Relaxed surfaces of GaPO4 (I-4)

Miller indices refer to the conventional cell with roughly a = 4.8 Å, c = 7.6 Å. A slab's termination, or an adsorbate's site, needn't be the most stable one. Unless it was free, the lattice is the bulk crystal's, which may come from another functional.

A (100) slab (5 Ga, 20 O and 5 P atoms), relaxed in r2SCAN:
30
Lattice="4.9038 0 0 0 7.4099 0 0 0 25.9114" pbc="T T F"
O 3.967 6.661 7.184
O 0.547 4.515 7.407
P 4.506 5.605 8.022
Ga 1.782 4.334 8.707
O 3.467 4.823 8.907
O 0.631 6.068 9.22
O 1.731 2.688 9.483
O 3.635 1.043 9.815
Ga 0.044 7.343 10.448
P 2.497 1.817 10.492
O 1.479 0.842 11.107
O 3.116 2.676 11.606
O 4.24 6.422 11.87
O 1.084 4.703 12.285
Ga 2.452 3.694 12.956
P 0 5.57 12.956
O 3.82 4.703 13.627
O 0.664 6.422 14.042
O 1.788 2.676 14.305
O 3.425 0.842 14.804
P 2.407 1.817 15.419
Ga 4.86 7.343 15.463
O 1.269 1.043 16.096
O 3.173 2.688 16.428
O 4.272 6.068 16.692
O 1.437 4.823 17.004
Ga 3.122 4.334 17.204
P 0.398 5.605 17.89
O 4.357 4.515 18.504
O 0.937 6.661 18.727

A (112) slab (5 Ga, 20 O and 5 P atoms), relaxed in r2SCAN with the first 12 atoms held:
30
Lattice="5.0745 0 0 0 6.935 0 0 0 26.3545" pbc="T T F"
O 2.316 2.024 11.789
O 4.815 6.441 12.033
O 4.418 3.962 12.457
O 1.64 4.911 12.511
Ga 2.705 3.468 12.831
P 0.168 5.201 12.831
O 5.021 5.492 14.321
O 2.446 2.973 14.565
O 2.049 0.494 14.989
O 4.345 1.443 15.043
Ga 0.336 0 15.362
P 2.873 1.734 15.362
O 4.533 6.603 7.139
O 4.197 4.023 7.371
O 1.387 5 7.451
P 4.971 5.355 7.76
Ga 2.596 3.913 8.11
O 4.777 5.356 9.337
O 2.089 2.884 9.463
O 1.744 0.438 9.963
O 4.036 1.424 10.013
P 2.561 1.678 10.316
Ga 0.004 6.881 10.276
O 4.68 3.974 16.455
O 2.652 2.03 16.869
O 0.135 6.366 17.098
Ga 3.166 3.649 17.542
P 0.218 4.891 17.545
O 1.677 4.596 17.877
O 4.348 4.564 18.735

A (211) slab (5 Ga, 20 O and 5 P atoms), relaxed in r2SCAN with the first 12 atoms held:
30
Lattice="5.0745 0 0 -2.0338 8.3491 0 0 0 23.9287" pbc="T T F"
O 0.93 7.84 10.006
O 3.094 2.41 10.295
O 1.4 4.297 10.519
P 2.873 3.886 10.65
Ga 2.705 0.863 11.176
O 0.992 0.997 11.78
O 3.3 4.097 12.109
O -1.644 7.016 12.398
O 3.77 0.554 12.621
P 0.168 0.143 12.753
Ga 3.041 5.469 13.279
O 1.327 5.603 13.883
O 3.659 0.163 7.706
O 0.375 2.893 8.083
Ga 0.019 1.195 8.162
O 0.681 6.156 8.182
O -0.791 8.203 8.194
P 0.614 7.648 8.526
Ga 0.323 4.474 9.035
O 3.691 4.723 9.648
O 0.47 3.191 13.629
O 0.614 0.409 14.188
P 0.474 4.473 14.515
O -0.933 5.09 14.658
Ga 0.554 2.033 15.157
O 3.815 1.874 15.719
O 0.937 3.882 15.852
O 1.56 1.286 16.589
P 3.024 1.375 16.892
O 3.593 0.982 18.161

A (213) slab (7 Ga, 28 O and 7 P atoms), relaxed in r2SCAN with the first 20 atoms held:
42
Lattice="5.0745 0 0 2.3694 10.7061 0 0 0 25.9522" pbc="T T F"
Ga 2.705 2.77 10.496
O 1.64 4.248 10.526
O 2.316 8.353 10.783
P 5.242 4.455 10.906
O 4.418 10.077 11.89
O 2.446 1.88 12.064
Ga 2.705 9.509 12.136
O 4.345 0.281 12.166
O 5.021 4.385 12.422
P 2.873 0.487 12.546
O 2.049 6.109 13.53
O 2.446 8.619 13.704
Ga 5.41 5.541 13.776
O 4.345 7.019 13.806
O 2.651 0.417 14.062
P 2.873 7.226 14.186
O 4.754 2.142 15.17
O 5.151 4.651 15.344
Ga 3.041 1.573 15.415
O 1.976 3.051 15.446
O 2.218 0.907 6.791
O 2.793 3.438 7.14
P 3.027 2.051 7.51
O 4.493 1.638 7.638
Ga 0.895 0.749 8.047
O 2.164 7.484 8.573
O 2.651 9.966 8.882
O 2.303 1.716 9.011
O 4.485 8.374 9.291
P 2.979 8.548 9.334
Ga 5.832 7.218 9.756
O 4.396 3.39 10.197
O 4.853 5.866 10.366
O 2.639 7.152 15.694
O 4.677 9.068 15.765
P 5.573 3.252 15.935
Ga 3.188 8.511 16.815
O 2.829 0.546 16.918
P 5.306 9.731 17.03
O 6.766 9.37 17.265
O 5.363 3.204 17.392
O 4.387 9.12 18.129
